Relaxed structures from a DFT study of the aqueous cleavage of the Ge-O bond of Ge(OH)3-OGe(OH)3 (a cluster model of GeO2) by two HF; 3 further explicit waters, its parts already together

They can include metastable forms and fragments. Learned potentials proposed many of the starting structures.

The reactants' complex (2 F, 2 Ge, 14 H and 10 O atoms, singlet), relaxed in B3LYP-D4 in a continuum of water:
28
pbc="F F F"
O -2.867 -1.086 2.41
Ge -1.55 -1.096 1.23
O -1.553 -2.62 0.344
O 0.057 -0.898 1.982
O -1.928 0.292 0.196
Ge -0.968 1.379 -0.815
O -2.019 2.726 -1.272
O -0.398 0.426 -2.209
O 0.369 2.149 0.053
F 2.187 1.097 -2.855
F 2.663 0.958 -0.561
O 1.953 -1.284 0.252
O 0.397 1.613 2.767
O 0.349 -2.117 -1.586
H -2.796 -1.81 3.054
H -0.899 -2.591 -0.397
H 0.173 0.021 2.372
H -2.897 2.436 -1.57
H 0.453 0.764 -2.572
H 1.247 1.731 -0.146
H 2.445 1.037 -1.87
H 2.28 -0.362 -0.066
H 1.413 -1.68 -0.519
H 1.266 -1.125 0.989
H 0.336 1.957 1.845
H -0.368 1.986 3.231
H 0.623 -2.656 -2.344
H 0.031 -1.248 -1.942

The products' complex (2 F, 2 Ge, 14 H and 10 O atoms, singlet), relaxed in B3LYP-D4 in a continuum of water:
28
pbc="F F F"
O -2.105 1.855 0.668
Ge -0.411 2.286 0.447
O 0.163 2.127 -1.246
O -0.208 4.012 0.798
O 0.579 1.191 1.414
Ge -1.347 -2.1 0.384
O 0.2 -1.541 1.101
O -2.374 -3.319 1.198
O -1.801 -1.365 -1.219
F -0.475 -3.437 -0.504
F -2.324 -0.725 1.256
O 2.096 -1.286 -0.781
O 3.075 0.97 0.492
O 0.284 -0.251 -2.27
H -2.211 0.895 0.882
H -0.184 2.811 -1.843
H -0.634 4.272 1.632
H 0.184 -0.582 1.336
H -3.009 -2.878 1.785
H -2.449 -0.651 -1.098
H 1.537 1.169 1.123
H -0.565 -0.708 -1.927
H 2.548 -2.097 -1.063
H 1.474 -1.54 -0.045
H 2.92 0.131 0.002
H 3.738 0.753 1.165
H 1.062 -0.694 -1.765
H 0.238 0.704 -1.922

An intermediate (2 F, 2 Ge, 14 H and 10 O atoms, singlet), relaxed in B3LYP-D4 in a continuum of water:
28
pbc="F F F"
O -1.296 2.016 -0.267
Ge -1.688 0.381 -0.818
O -3.393 0.009 -0.514
O -1.384 0.177 -2.549
O -0.838 -0.831 0.164
Ge 0.721 -1.703 -0.06
O 1.219 -2.216 -1.697
O 1.753 -1.735 1.397
O 1.707 -0.009 -0.496
F 0.263 0.857 3.549
F -0.055 -3.324 0.328
O 1.034 1.918 1.181
O 1.246 0.917 -2.964
O -1.406 -0.711 2.805
H -0.463 2.042 0.267
H -3.999 0.633 -0.945
H -0.467 0.457 -2.788
H 0.892 -3.112 -1.875
H 1.535 -2.512 1.936
H 1.566 0.347 -1.418
H -1.28 -0.789 1.823
H 1.521 0.738 0.146
H 1.602 2.697 1.287
H 0.833 1.591 2.087
H 1.744 0.469 -3.666
H 1.406 1.866 -3.097
H -2.305 -0.369 2.933
H -0.467 0.195 3.251

An intermediate (2 F, 2 Ge, 14 H and 10 O atoms, singlet), relaxed in B3LYP-D4 in a continuum of water:
28
pbc="F F F"
O 3.099 1.542 -0.474
Ge 1.469 1.377 0.199
O 0.251 2.122 -0.903
O 1.5 2.236 1.74
O 0.948 -0.291 0.339
Ge 1.321 -1.801 -0.727
O 2.748 -0.979 -1.476
O -0.324 -1.639 -1.5
O 1.481 -2.855 0.718
F -0.685 1.571 3.223
F 1.619 -3.293 -1.798
O -3.338 0.242 0.343
O -1.627 0.51 -1.623
O -1.177 -0.388 1.962
H 3.272 0.713 -0.977
H 0.198 3.091 -0.869
H 0.699 2.064 2.287
H 3.169 -1.547 -2.141
H -0.458 -2.298 -2.2
H 1.382 -2.317 1.52
H -0.958 1.226 -1.352
H -0.416 -0.438 1.319
H -4.016 -0.437 0.191
H -3.824 1.042 0.605
H -1.099 -0.387 -1.604
H -2.325 0.45 -0.895
H -1.978 -0.214 1.415
H -0.932 0.697 2.679

An intermediate (2 F, 2 Ge, 14 H and 10 O atoms, singlet), relaxed in B3LYP-D4 in a continuum of water:
28
pbc="F F F"
O 0.626 0.91 -2.961
Ge -0.354 0.83 -1.493
O -1.809 -0.193 -1.708
O -0.981 2.397 -1.044
O 0.621 0.121 -0.153
Ge 1.492 -1.638 -0.17
O 0.167 -2.226 0.916
O 1.222 -1.617 -1.945
O 2.915 -0.857 0.575
F 2.273 -3.307 -0.209
F 0.439 1.183 1.964
O -2.212 -1.297 0.667
O -2.118 0.682 2.23
O 0.441 3.598 0.873
H 0.264 -3.172 1.113
H -1.694 -0.873 -2.394
H -0.412 2.894 -0.386
H -1.287 -1.721 0.788
H 1.486 -2.455 -2.359
H 3.596 -1.522 0.766
H -2.196 -0.924 -0.266
H 1.096 0.054 -3.034
H -2.226 -0.47 1.311
H 0.545 0.609 0.838
H -1.159 0.945 2.187
H -2.614 1.441 1.883
H 0.539 2.762 1.392
H 1.341 3.847 0.615
